Relaxed surfaces of Cu2ZnSiTe4 (I-4)

Miller indices refer to the conventional cell with roughly a = 6.0 Å, c = 11.8 Å. A slab's termination, or an adsorbate's site, needn't be the most stable one. Unless it was free, the lattice is the bulk crystal's, which may come from another functional.

A (110) slab (12 Cu, 6 Si, 24 Te and 6 Zn atoms), relaxed in r2SCAN:
48
Lattice="8.465 0 0 0 11.8687 0 0 0 26.9921" pbc="T T F"
Te 2.146 10.181 6.889
Te 6.263 10.281 7.237
Zn 0.122 11.368 7.778
Cu 4.073 11.42 7.826
Si 2.075 3.229 9.124
Te 8.414 7.437 9.114
Cu 2.124 8.953 9.134
Te 4.163 1.638 9.19
Te 4.222 7.376 9.188
Te 0.016 1.613 9.3
Si 6.284 8.832 9.303
Cu 6.317 2.752 9.827
Cu 8.453 0.046 11.346
Zn 4.244 0.053 11.322
Zn 0.051 6.088 11.329
Te 2.066 10.402 11.329
Te 2.139 4.477 11.399
Cu 4.135 6.07 11.351
Te 6.391 10.4 11.371
Te 6.275 4.628 11.489
Te 8.443 1.574 13.411
Te 4.262 1.577 13.513
Cu 2.121 3.008 13.527
Si 6.354 3.077 13.52
Te 4.203 7.512 13.479
Cu 6.344 8.942 13.466
Si 2.111 9.012 13.472
Te 0.022 7.508 13.581
Te 2.19 10.563 15.503
Cu 4.33 0.136 15.641
Te 2.074 4.466 15.621
Cu 0.012 5.981 15.646
Te 6.326 10.412 15.593
Zn 8.414 0.153 15.663
Te 6.399 4.468 15.663
Zn 4.221 5.987 15.671
Cu 2.148 8.687 17.165
Si 2.181 2.898 17.689
Te 8.449 7.547 17.692
Te 4.243 1.442 17.805
Te 4.302 7.573 17.802
Te 0.051 1.502 17.879
Cu 6.341 3.018 17.858
Si 6.39 9.164 17.868
Zn 8.343 5.433 19.214
Cu 4.392 5.486 19.166
Te 2.202 4.347 19.755
Te 6.319 4.247 20.103
